Relaxed structures from a DFT study of a Si dangling bond (backed by three Si) near the interface of SiO2 on Si0.75Ge0.25(001) strained to Si

They can include metastable forms and reference structures, such as a clean host or a free molecule. Learned potentials proposed many of the starting structures, and made any amorphous part.

A periodic cell (Ge20H5O69Si113, charge -1), relaxed in r2SCAN:
207
Lattice="10.8886 0 0 0 10.8886 0 0.5327 0.1803 30.2467" pbc="T T T"
O 2.824 8.192 0.16
O 8.33 2.708 0.263
Si 7.419 7.306 0.527
Si 1.665 7.103 0.614
Si 3.969 9.292 0.649
Si 1.3 1.289 0.732
Si 4.409 4.098 0.656
Si 9.082 9.029 0.74
Si 7.262 1.56 0.787
Si 9.418 3.804 0.865
Si 2.822 5.41 1.858
Si 8.282 5.58 1.937
Si 5.658 8.148 1.888
Si 2.844 0.03 1.978
Si 0.084 8.201 1.957
Si 5.698 2.767 2.076
Si 8.305 10.824 2.086
Si 0.04 2.61 2.184
Si 4.234 6.788 3.241
Si 4.225 1.398 3.337
Si 1.508 4.062 3.326
Si 1.473 9.54 3.335
Si 7.027 4.167 3.394
Si 9.696 6.788 3.351
Si 6.849 9.525 3.374
Si 9.607 1.268 3.515
Si 2.887 8.171 4.642
Si 2.886 2.756 4.715
Ge 5.542 5.446 4.736
Si 8.304 8.179 4.68
Si 8.322 2.756 4.779
Ge 0.152 5.418 4.753
Ge 0.13 10.814 4.832
Ge 5.534 10.902 4.778
Ge 1.525 1.387 6.147
Ge 1.554 6.832 6.125
Ge 6.958 6.84 6.133
Si 4.17 9.501 6.131
Ge 6.941 1.409 6.175
Si 4.203 4.079 6.154
Si 9.679 4.06 6.174
Si 9.611 9.466 6.175
Si 5.559 2.756 7.548
Si 2.882 5.446 7.54
Si 8.315 5.429 7.513
Si 5.557 8.192 7.52
Si 11.013 8.15 7.52
Si 2.856 10.867 7.525
Si 8.304 10.88 7.538
Si 0.136 2.722 7.554
Si 4.194 1.378 8.867
Si 9.648 1.364 8.912
Si 1.525 4.066 8.89
Si 6.961 4.083 8.896
Si 4.219 6.829 8.906
Si 9.661 6.79 8.876
Si 1.486 9.51 8.881
Si 6.928 9.53 8.89
Si 8.307 8.16 10.22
Si 2.893 2.736 10.269
Si 8.309 2.742 10.288
Ge 5.586 5.438 10.29
Ge 11.012 5.4 10.267
Si 2.859 8.196 10.27
Ge 5.534 10.905 10.266
Ge 11.005 10.855 10.293
Si 9.606 9.47 11.647
Ge 1.542 1.368 11.679
Ge 6.9 1.412 11.701
Si 4.229 4.066 11.692
Si 9.665 4.06 11.702
Ge 1.522 6.788 11.672
Ge 6.987 6.83 11.7
Si 4.173 9.564 11.681
Si 11.047 2.715 13.049
Si 10.945 8.1 13.009
Si 5.564 8.233 12.998
Si 8.233 10.82 12.989
Si 2.92 5.428 13.068
Si 8.344 5.427 13.098
Si 2.867 10.901 13.135
Si 5.544 2.778 13.162
Si 9.615 1.285 14.255
Si 1.427 9.428 14.318
Si 1.563 4.054 14.41
Si 4.275 6.884 14.374
Si 6.886 9.525 14.431
Si 6.985 4.131 14.505
Si 9.655 6.796 14.502
Si 4.191 1.416 14.564
Si 10.903 10.747 15.591
Si 8.381 2.647 15.706
Si 2.812 8.155 15.705
Ge 11.098 5.408 15.821
Ge 5.775 5.736 15.846
Si 8.275 8.213 15.809
Si 3.03 2.97 15.949
Ge 5.586 10.915 15.91
O 1.077 0.878 16.317
Si 10.082 3.615 16.986
Si 4.214 4.598 17.086
Si 1.821 6.571 17.127
Si 3.964 9.608 17.1
Si 9.422 9.751 17.098
Si 7.306 1.158 17.157
Si 0.815 2.004 17.453
O 2.322 2.622 17.453
Ge 6.942 7.176 17.508
O 3.035 5.602 17.659
O 8.376 10.901 17.66
H 3.035 10.532 17.811
H 9.654 3.982 18.348
O 5.022 3.975 18.357
O 1.111 7.211 18.447
O 10 8.965 18.423
O 6.811 2.008 18.463
Si 5.345 8.563 18.619
O 11.209 1.218 18.78
Si 6.325 3.406 19.117
O 7.553 4.475 19.158
O 9.596 6.418 19.2
Si 10.638 7.673 19.175
Si 8.013 6.029 19.39
O 5.942 9.855 19.466
O 4.76 7.536 19.771
Si 10.927 1.244 20.367
O 5.851 3.118 20.619
O 9.337 1.188 20.732
O 11.047 8.141 20.668
O 0.678 2.611 20.912
O 4.652 0.798 21.02
O 7.753 6.328 20.98
Si 5.645 10.416 20.962
O 0.705 10.782 20.982
O 3.264 2.98 21.249
Si 4.569 7.674 21.38
Si 4.722 2.352 21.477
O 1.597 4.976 21.642
Si 10.936 9.442 21.623
O 7.043 10.905 21.581
O 3.044 7.275 21.736
Si 1.79 3.358 21.808
O 4.938 9.205 21.787
Si 8.599 0.262 21.855
O 9.354 9.718 21.867
O 5.527 6.676 22.202
Si 7.024 6.115 22.42
Si 2.336 6.081 22.568
O 6.993 4.555 22.877
O 5.217 2.532 23.009
O 0.787 9.167 23.021
O 8.746 0.971 23.289
O 1.532 2.834 23.31
O 3.477 5.253 23.362
O 7.712 6.973 23.608
O 1.338 6.698 23.669
Si 6.211 3.505 23.848
H 1.967 3.25 24.063
Si 0.665 8.068 24.2
O 10.018 7.752 24.493
Si 8.101 1.209 24.747
O 7.216 2.565 24.689
O 5.343 4.368 24.905
Si 3.922 5.128 24.905
Si 8.583 7.222 24.953
O 7.195 10.803 25.154
O 1.369 8.619 25.521
O 2.746 4.218 25.561
O 4.05 6.588 25.565
O 9.336 1.441 25.759
O 8.723 5.815 25.753
O 7.957 8.373 25.911
O 5.441 8.838 25.964
H 2.829 10.6 26.094
Si 6.887 9.564 26.172
O 0.766 2.697 26.403
Si 4.547 7.67 26.672
Si 2.143 9.445 26.682
Si 10.163 2.242 26.893
Si 2.042 3.572 26.872
O 9.356 3.615 27.217
Si 8.977 5.197 27.236
O 3.248 8.408 27.299
O 3.135 2.622 27.579
O 5.298 4.166 27.664
O 6.936 10.2 27.661
O 5.402 6.84 27.771
O 1.079 9.967 27.778
O 1.641 4.78 27.85
O 10.209 6.033 27.9
O 5.386 1.453 27.969
O 10.352 1.199 28.118
O 7.609 5.368 28.066
Si 4.587 2.827 28.262
Si 6.032 5.46 28.357
Si 6.158 0.241 28.741
Si 0.581 5.543 28.808
Si 11.027 10.777 28.825
O 9.925 9.768 29.435
O 1.391 6.746 29.517
O 5.099 10.205 29.542
O 7.218 0.953 29.718
O 4.44 3.105 29.85
O 10.893 4.479 29.863
O 5.75 5.359 29.95
H 2.36 2.446 30.021
O 1.012 0.366 30.087

A periodic cell (Ge20H5O69Si113, charge +1), relaxed in r2SCAN:
207
Lattice="10.8886 0 0 0 10.8886 0 0.5327 0.1803 30.2467" pbc="T T T"
O 2.788 8.234 0.134
O 8.308 2.757 0.249
Si 4.392 4.158 0.618
Si 1.642 7.13 0.58
Si 3.888 9.376 0.591
Si 1.254 1.302 0.675
Si 7.234 1.601 0.746
Si 9.172 9.166 0.731
Si 9.432 3.811 0.831
Si 7.47 7.461 1.052
Si 2.793 5.434 1.833
Si 5.469 8.208 1.927
Si 2.797 0.071 1.955
Si 5.66 2.79 2.031
Si 8.309 5.527 2.047
Si 0.086 8.213 1.967
Si 8.301 10.892 2.069
Si 0.042 2.63 2.161
Si 4.225 1.394 3.301
Si 1.52 4.058 3.306
Si 4.178 6.756 3.275
Si 6.913 9.494 3.346
Si 1.471 9.56 3.333
Si 6.979 4.122 3.418
Si 9.739 6.813 3.411
Si 9.632 1.285 3.512
Si 2.893 2.742 4.704
Si 2.857 8.172 4.659
Si 8.322 8.169 4.731
Ge 5.513 10.874 4.748
Si 8.318 2.742 4.782
Ge 0.168 5.386 4.767
Ge 5.531 5.445 4.754
Ge 0.133 10.819 4.839
Ge 1.524 1.396 6.146
Ge 1.539 6.831 6.14
Ge 6.943 6.836 6.15
Si 4.161 9.489 6.127
Ge 6.934 1.376 6.154
Si 4.187 4.071 6.156
Si 9.664 4.054 6.178
Si 9.617 9.484 6.197
Si 5.544 2.737 7.537
Si 2.872 5.445 7.548
Si 8.308 5.425 7.522
Si 11.002 8.149 7.537
Si 5.542 8.19 7.532
Si 2.853 10.876 7.526
Si 11.016 2.723 7.558
Si 8.295 10.883 7.554
Si 4.191 1.371 8.874
Si 9.646 1.365 8.919
Si 1.516 4.064 8.895
Si 6.957 4.064 8.887
Si 4.212 6.822 8.915
Si 9.655 6.782 8.886
Si 1.492 9.504 8.881
Si 6.918 9.528 8.896
Si 8.297 8.154 10.223
Si 2.885 2.734 10.274
Si 8.305 2.739 10.296
Ge 5.579 5.423 10.287
Ge 11.008 5.397 10.279
Si 2.855 8.191 10.282
Ge 5.529 10.902 10.276
Ge 11.004 10.854 10.294
Si 9.601 9.465 11.644
Ge 1.538 1.364 11.683
Ge 6.894 1.411 11.706
Si 4.223 4.062 11.696
Si 9.657 4.058 11.709
Ge 1.516 6.786 11.679
Ge 6.98 6.821 11.699
Si 4.168 9.56 11.688
Si 10.938 8.099 13.014
Si 5.558 8.227 13.002
Si 8.228 10.817 12.987
Si 11.04 2.712 13.054
Si 2.915 5.427 13.074
Si 8.338 5.426 13.104
Si 2.862 10.9 13.142
Si 5.54 2.778 13.167
Si 9.607 1.281 14.254
Si 1.422 9.426 14.321
Si 1.559 4.051 14.413
Si 4.269 6.88 14.38
Si 6.885 9.521 14.431
Si 6.978 4.131 14.511
Si 9.65 6.796 14.506
Si 4.188 1.416 14.565
Si 10.898 10.748 15.593
Si 8.378 2.648 15.707
Si 2.807 8.156 15.708
Ge 11.095 5.408 15.823
Si 8.274 8.215 15.811
Ge 5.772 5.739 15.852
Ge 5.585 10.914 15.906
Si 3.027 2.969 15.954
O 1.071 0.896 16.292
Si 10.078 3.616 16.989
Si 4.208 4.601 17.092
Si 1.814 6.575 17.135
Si 3.958 9.617 17.095
Si 9.42 9.754 17.105
Si 7.3 1.161 17.161
Si 0.81 2.002 17.451
O 2.319 2.62 17.45
Ge 6.938 7.183 17.509
O 3.028 5.604 17.655
O 8.37 10.904 17.654
H 3.024 10.549 17.787
H 9.643 3.99 18.345
O 5.02 3.978 18.356
O 1.103 7.216 18.449
O 9.995 8.967 18.424
O 6.803 2.013 18.459
Si 5.341 8.579 18.617
O 11.199 1.199 18.763
Si 6.323 3.412 19.119
O 7.55 4.48 19.149
O 9.59 6.422 19.2
Si 10.631 7.677 19.184
Si 8.009 6.031 19.39
O 5.939 9.873 19.454
O 4.752 7.55 19.758
Si 10.916 1.249 20.353
O 5.849 3.13 20.62
O 9.325 1.199 20.714
O 11.033 8.15 20.676
O 0.669 2.625 20.872
O 4.636 0.816 21
O 7.734 6.338 20.973
Si 5.632 10.437 20.951
O 0.692 10.793 20.983
O 3.253 3.004 21.228
Si 4.551 7.698 21.366
Si 4.705 2.367 21.464
O 1.58 4.995 21.613
Si 10.918 9.457 21.624
O 7.026 10.929 21.578
O 3.023 7.301 21.713
Si 8.585 0.282 21.841
Si 1.772 3.375 21.774
O 4.921 9.227 21.772
O 9.336 9.736 21.868
O 5.506 6.703 22.196
Si 6.997 6.133 22.409
Si 2.318 6.1 22.535
O 6.96 4.578 22.878
O 5.189 2.543 23.002
O 0.758 9.182 23.031
O 8.736 1.003 23.274
O 1.506 2.854 23.278
O 3.468 5.28 23.331
O 7.688 6.991 23.6
O 1.331 6.707 23.655
Si 6.178 3.521 23.836
H 1.947 3.279 24.021
Si 0.648 8.066 24.189
O 10.009 7.729 24.507
Si 8.085 1.246 24.722
O 7.189 2.591 24.685
O 5.304 4.371 24.906
Si 3.9 5.157 24.871
Si 8.558 7.233 24.938
O 7.191 10.833 25.144
O 2.701 4.276 25.535
O 1.343 8.611 25.526
O 4.045 6.607 25.559
O 9.31 1.486 25.755
O 8.663 5.828 25.762
O 7.947 8.39 25.905
O 5.43 8.87 25.938
H 2.808 10.618 26.042
Si 6.88 9.586 26.137
O 0.74 2.738 26.425
Si 4.539 7.702 26.643
Si 2.136 9.462 26.643
Si 2.032 3.612 26.842
Si 10.131 2.28 26.885
Si 8.958 5.236 27.237
O 9.322 3.648 27.255
O 3.248 8.444 27.287
O 3.154 2.675 27.53
O 6.922 10.209 27.645
O 5.357 4.204 27.663
O 5.404 6.891 27.765
O 1.093 10.005 27.766
O 1.653 4.801 27.862
O 10.207 6.072 27.88
O 5.392 1.501 27.966
O 10.32 1.22 28.113
O 7.641 5.486 28.149
Si 4.593 2.88 28.226
Si 6.041 5.518 28.345
Si 6.158 0.273 28.7
Si 0.58 5.581 28.771
Si 11.005 10.792 28.776
O 9.91 9.739 29.385
O 1.367 6.794 29.494
O 5.092 10.249 29.523
O 7.23 0.956 29.696
O 4.404 3.18 29.815
H 2.329 2.397 29.914
O 10.882 4.544 29.861
O 5.758 5.437 29.953
O 0.916 0.351 30.113

A periodic cell (Ge20H5O69Si113, charge +1), relaxed in r2SCAN:
207
Lattice="10.8886 0 0 0 10.8886 0 0.5327 0.1803 30.2467" pbc="T T T"
O 8.367 2.676 0.244
O 2.87 8.172 0.155
Si 4.436 4.115 0.621
Si 1.705 7.08 0.588
Si 3.975 9.305 0.618
Si 1.318 1.222 0.676
Si 7.282 1.537 0.75
Si 9.216 9.101 0.731
Si 9.505 3.721 0.815
Si 7.569 7.349 1.043
Si 2.838 5.393 1.841
Si 0.148 8.196 1.949
Si 5.702 2.745 2.035
Si 8.351 5.397 2.006
Si 5.599 8.169 1.977
Si 2.853 10.896 1.967
Si 8.313 10.818 2.091
Si 0.106 2.566 2.155
Si 4.208 1.411 3.31
Si 1.503 4.071 3.303
Si 4.198 6.751 3.272
Si 9.672 6.853 3.342
Si 6.983 4.105 3.43
Si 1.486 9.551 3.351
Si 6.869 9.561 3.43
Si 9.634 1.265 3.498
Si 2.87 2.765 4.708
Ge 0.123 5.399 4.74
Si 2.875 8.164 4.659
Si 8.289 8.197 4.736
Ge 5.495 0.031 4.784
Si 8.324 2.722 4.786
Ge 5.536 5.437 4.758
Ge 0.13 10.816 4.843
Ge 1.528 1.389 6.149
Ge 1.522 6.825 6.117
Si 4.162 9.491 6.14
Ge 6.938 1.391 6.183
Si 9.66 4.049 6.172
Si 4.192 4.064 6.16
Ge 6.951 6.826 6.155
Si 9.624 9.473 6.202
Si 2.86 5.427 7.539
Si 8.308 5.416 7.529
Si 11.014 8.145 7.542
Si 5.548 8.188 7.532
Si 2.852 10.862 7.532
Si 0.137 2.718 7.558
Si 5.559 2.745 7.554
Si 8.295 10.869 7.557
Si 4.187 1.374 8.873
Si 9.633 1.37 8.914
Si 1.51 4.063 8.902
Si 6.949 4.079 8.907
Si 4.193 6.828 8.902
Si 9.654 6.783 8.885
Si 1.482 9.513 8.893
Si 6.914 9.526 8.904
Si 8.294 8.153 10.226
Si 2.884 2.73 10.277
Si 8.298 2.741 10.302
Ge 5.565 5.434 10.29
Ge 11.002 5.399 10.283
Si 2.849 8.196 10.283
Ge 5.524 10.905 10.279
Ge 10.995 10.858 10.297
Si 9.593 9.469 11.648
Ge 1.53 1.367 11.685
Ge 6.889 1.412 11.711
Si 4.216 4.064 11.699
Si 9.653 4.058 11.713
Ge 1.513 6.788 11.681
Ge 6.972 6.826 11.701
Si 4.164 9.562 11.69
Si 10.935 8.101 13.014
Si 5.556 8.231 13.007
Si 8.222 10.818 12.993
Si 11.038 2.713 13.059
Si 2.909 5.428 13.077
Si 8.329 5.425 13.104
Si 2.856 10.898 13.142
Si 5.535 2.78 13.171
Si 9.601 1.285 14.258
Si 1.416 9.427 14.323
Si 1.552 4.055 14.417
Si 4.266 6.882 14.381
Si 6.878 9.524 14.437
Si 6.973 4.132 14.516
Si 9.643 6.797 14.504
Si 4.18 1.417 14.566
Si 10.893 10.749 15.595
Si 8.373 2.648 15.712
Si 2.805 8.157 15.71
Ge 11.086 5.409 15.825
Si 8.271 8.216 15.811
Ge 5.767 5.741 15.854
Ge 5.576 10.915 15.912
Si 3.023 2.97 15.955
O 1.071 0.893 16.294
Si 10.076 3.614 16.992
Si 4.205 4.6 17.094
Si 1.811 6.575 17.132
Si 3.955 9.613 17.105
Si 9.417 9.755 17.108
Si 7.294 1.16 17.163
Si 0.809 2 17.452
O 2.317 2.619 17.452
Ge 6.94 7.181 17.508
O 3.023 5.603 17.655
O 8.364 10.902 17.656
H 3.021 10.54 17.801
O 5.015 3.978 18.358
H 9.646 3.985 18.352
O 1.103 7.219 18.446
O 9.991 8.967 18.426
O 6.797 2.009 18.462
Si 5.347 8.574 18.621
O 11.198 1.195 18.763
Si 6.319 3.41 19.119
O 7.549 4.476 19.143
O 9.591 6.418 19.193
Si 10.631 7.675 19.182
Si 8.012 6.027 19.386
O 5.946 9.868 19.457
O 4.772 7.539 19.766
Si 10.92 1.242 20.354
O 5.85 3.131 20.623
O 9.331 1.192 20.72
O 11.036 8.142 20.674
O 0.675 2.618 20.872
O 4.646 0.81 21.003
O 7.743 6.327 20.971
Si 5.641 10.431 20.955
O 0.698 10.785 20.981
O 3.259 2.993 21.24
Si 4.569 7.689 21.373
Si 4.713 2.36 21.469
O 1.59 4.987 21.613
Si 10.926 9.449 21.623
O 7.035 10.921 21.583
O 3.042 7.288 21.714
Si 8.593 0.272 21.846
Si 1.777 3.366 21.778
O 4.932 9.22 21.777
O 9.345 9.727 21.871
O 5.527 6.7 22.21
Si 7.017 6.12 22.411
Si 2.334 6.088 22.535
O 6.979 4.563 22.877
O 5.204 2.533 23.005
O 0.772 9.171 23.026
O 8.749 0.987 23.282
O 1.503 2.85 23.283
O 3.484 5.264 23.327
O 7.723 6.968 23.599
O 1.351 6.697 23.656
Si 6.197 3.508 23.838
H 1.96 3.263 24.023
Si 0.672 8.059 24.188
O 10.036 7.724 24.521
Si 8.097 1.228 24.73
O 7.203 2.575 24.69
O 5.327 4.365 24.906
Si 3.916 5.138 24.867
Si 8.587 7.215 24.941
O 7.202 10.815 25.151
O 2.725 4.242 25.524
O 1.381 8.61 25.516
O 4.048 6.586 25.562
O 9.323 1.468 25.763
O 8.7 5.812 25.768
O 7.962 8.368 25.903
O 5.444 8.843 25.943
Si 6.893 9.562 26.137
H 2.828 10.613 26.09
O 0.761 2.716 26.426
Si 4.552 7.675 26.648
Si 2.154 9.442 26.659
Si 2.056 3.589 26.837
Si 10.152 2.26 26.889
Si 8.987 5.218 27.243
O 9.347 3.629 27.261
O 3.264 8.419 27.298
O 3.175 2.653 27.53
O 6.942 10.176 27.648
O 5.39 4.164 27.665
O 1.686 4.792 27.844
O 5.417 6.855 27.763
O 1.092 9.959 27.778
O 10.235 6.05 27.897
O 5.4 1.458 27.973
O 10.347 1.199 28.115
O 7.663 5.467 28.146
Si 4.615 2.846 28.229
Si 6.063 5.485 28.343
Si 6.18 0.238 28.705
Si 0.616 5.552 28.773
Si 11.012 10.764 28.784
O 9.896 9.735 29.394
O 1.406 6.756 29.509
O 5.133 10.206 29.542
O 7.254 0.93 29.689
O 4.43 3.149 29.817
O 10.933 4.488 29.845
H 2.378 2.319 29.909
O 5.782 5.406 29.951
O 0.93 0.305 30.122

A periodic cell (Ge20H5O69Si113, net moment 1 μB), relaxed in r2SCAN:
207
Lattice="10.8886 0 0 0 10.8886 0 0.5327 0.1803 30.2467" pbc="T T T"
O 2.827 8.195 0.155
O 8.34 2.703 0.254
Si 4.416 4.122 0.641
Si 1.672 7.101 0.605
Si 3.948 9.315 0.631
Si 1.299 1.269 0.706
Si 9.151 9.086 0.734
Si 7.263 1.56 0.769
Si 9.454 3.772 0.844
Si 7.481 7.354 0.828
Si 2.822 5.409 1.853
Si 5.585 8.182 1.938
Si 2.838 0.031 1.975
Si 8.331 5.499 1.997
Si 0.103 8.195 1.966
Si 5.691 2.764 2.054
Si 8.303 10.835 2.088
Si 0.066 2.599 2.173
Si 4.225 1.397 3.327
Si 1.513 4.062 3.323
Si 4.212 6.765 3.267
Si 1.477 9.546 3.345
Si 7.004 4.133 3.415
Si 9.712 6.801 3.38
Si 6.867 9.532 3.397
Si 9.627 1.265 3.512
Si 2.887 2.752 4.714
Si 2.878 8.166 4.657
Si 8.306 8.177 4.711
Si 8.326 2.738 4.784
Ge 0.155 5.403 4.764
Ge 5.542 5.439 4.753
Ge 0.134 10.813 4.843
Ge 5.522 10.9 4.782
Ge 1.548 6.826 6.136
Ge 6.955 6.833 6.15
Si 4.166 9.494 6.139
Ge 1.529 1.388 6.153
Ge 6.942 1.396 6.179
Si 4.199 4.07 6.163
Si 9.674 4.05 6.18
Si 9.618 9.468 6.192
Si 2.879 5.439 7.548
Si 8.314 5.42 7.524
Si 11.013 8.146 7.534
Si 5.553 8.187 7.53
Si 2.855 10.866 7.533
Si 0.136 2.718 7.561
Si 5.559 2.747 7.552
Si 8.302 10.875 7.551
Si 4.194 1.373 8.875
Si 9.647 1.362 8.921
Si 1.522 4.062 8.9
Si 6.959 4.075 8.903
Si 4.215 6.824 8.915
Si 9.661 6.782 8.885
Si 1.487 9.507 8.89
Si 6.924 9.527 8.9
Si 8.303 8.154 10.225
Si 2.891 2.731 10.276
Si 8.308 2.738 10.297
Ge 5.582 5.431 10.296
Ge 11.011 5.396 10.278
Si 2.858 8.193 10.28
Ge 5.533 10.902 10.275
Ge 11.004 10.852 10.3
Ge 1.541 1.365 11.686
Ge 6.899 1.409 11.709
Si 4.227 4.062 11.7
Si 9.663 4.056 11.711
Ge 1.521 6.785 11.68
Ge 6.985 6.824 11.704
Si 9.604 9.465 11.651
Si 4.172 9.56 11.689
Si 10.944 8.097 13.015
Si 5.563 8.229 13.005
Si 8.232 10.816 12.993
Si 11.046 2.711 13.056
Si 2.919 5.425 13.075
Si 8.342 5.424 13.105
Si 2.866 10.898 13.142
Si 5.544 2.776 13.169
Si 9.613 1.282 14.259
Si 1.425 9.425 14.324
Si 1.562 4.051 14.417
Si 4.274 6.88 14.381
Si 6.886 9.521 14.437
Si 6.983 4.129 14.512
Si 9.654 6.794 14.507
Si 4.191 1.414 14.569
Si 10.903 10.745 15.596
Si 8.381 2.645 15.71
Si 2.812 8.153 15.71
Ge 11.098 5.406 15.827
Si 8.278 8.213 15.813
Ge 5.775 5.735 15.852
Ge 5.587 10.913 15.913
Si 3.031 2.967 15.954
O 1.078 0.883 16.309
Si 10.083 3.612 16.991
Si 4.213 4.597 17.092
Si 1.82 6.571 17.134
Si 3.964 9.609 17.103
Si 9.424 9.751 17.105
Si 7.305 1.157 17.163
Si 0.816 2 17.455
O 2.324 2.618 17.455
Ge 6.944 7.176 17.51
O 3.034 5.601 17.661
O 8.375 10.9 17.661
H 3.033 10.535 17.807
O 5.023 3.974 18.361
H 9.652 3.981 18.351
O 10 8.965 18.428
O 6.81 2.007 18.466
O 1.111 7.213 18.451
Si 5.348 8.567 18.62
O 11.208 1.205 18.775
Si 6.326 3.407 19.121
O 7.554 4.475 19.158
O 9.597 6.417 19.203
Si 10.638 7.672 19.182
Si 8.015 6.028 19.392
O 5.947 9.859 19.464
O 4.764 7.538 19.768
Si 10.925 1.242 20.363
O 5.853 3.122 20.623
O 9.335 1.187 20.727
O 11.044 8.141 20.676
O 0.675 2.613 20.897
O 4.651 0.802 21.013
O 7.75 6.33 20.98
Si 5.644 10.421 20.96
O 0.703 10.783 20.987
O 3.261 2.984 21.245
Si 4.566 7.682 21.375
Si 4.718 2.355 21.474
O 1.593 4.981 21.629
Si 10.933 9.445 21.627
O 7.04 10.909 21.587
O 3.04 7.283 21.726
Si 1.784 3.361 21.795
O 4.934 9.212 21.784
Si 8.597 0.266 21.853
O 9.352 9.723 21.877
O 5.523 6.686 22.205
Si 7.017 6.119 22.417
Si 2.333 6.085 22.551
O 6.984 4.561 22.88
O 5.21 2.532 23.009
O 0.781 9.169 23.029
O 8.747 0.983 23.287
O 1.52 2.842 23.299
O 3.48 5.261 23.345
O 7.706 6.973 23.609
O 1.344 6.696 23.665
Si 6.202 3.508 23.843
H 1.962 3.262 24.045
Si 0.665 8.061 24.196
O 10.022 7.734 24.503
Si 8.1 1.224 24.74
O 7.208 2.574 24.692
O 5.331 4.366 24.907
Si 3.918 5.137 24.885
Si 8.579 7.221 24.949
O 7.201 10.814 25.157
O 2.731 4.241 25.544
O 1.364 8.608 25.527
O 4.053 6.591 25.564
O 9.329 1.462 25.764
O 8.703 5.817 25.766
O 7.961 8.375 25.912
O 5.444 8.846 25.953
H 2.827 10.603 26.073
Si 6.891 9.568 26.157
O 0.76 2.718 26.422
Si 4.55 7.679 26.659
Si 2.148 9.446 26.665
Si 10.154 2.258 26.896
Si 2.049 3.589 26.857
O 9.343 3.628 27.246
Si 8.979 5.215 27.245
O 3.256 8.419 27.296
O 3.159 2.647 27.551
O 5.354 4.171 27.666
O 6.936 10.19 27.658
O 5.412 6.856 27.77
O 1.095 9.979 27.776
O 1.666 4.792 27.854
O 10.222 6.047 27.9
O 5.394 1.464 27.976
O 10.348 1.205 28.12
O 7.642 5.442 28.125
Si 4.603 2.846 28.247
Si 6.048 5.481 28.353
Si 6.166 0.244 28.726
Si 0.596 5.551 28.794
Si 11.023 10.777 28.803
O 9.919 9.746 29.406
O 1.389 6.758 29.517
O 5.108 10.211 29.54
O 7.235 0.94 29.708
O 4.429 3.144 29.832
O 10.906 4.487 29.854
H 2.364 2.385 29.959
O 5.768 5.397 29.955
O 0.962 0.339 30.113
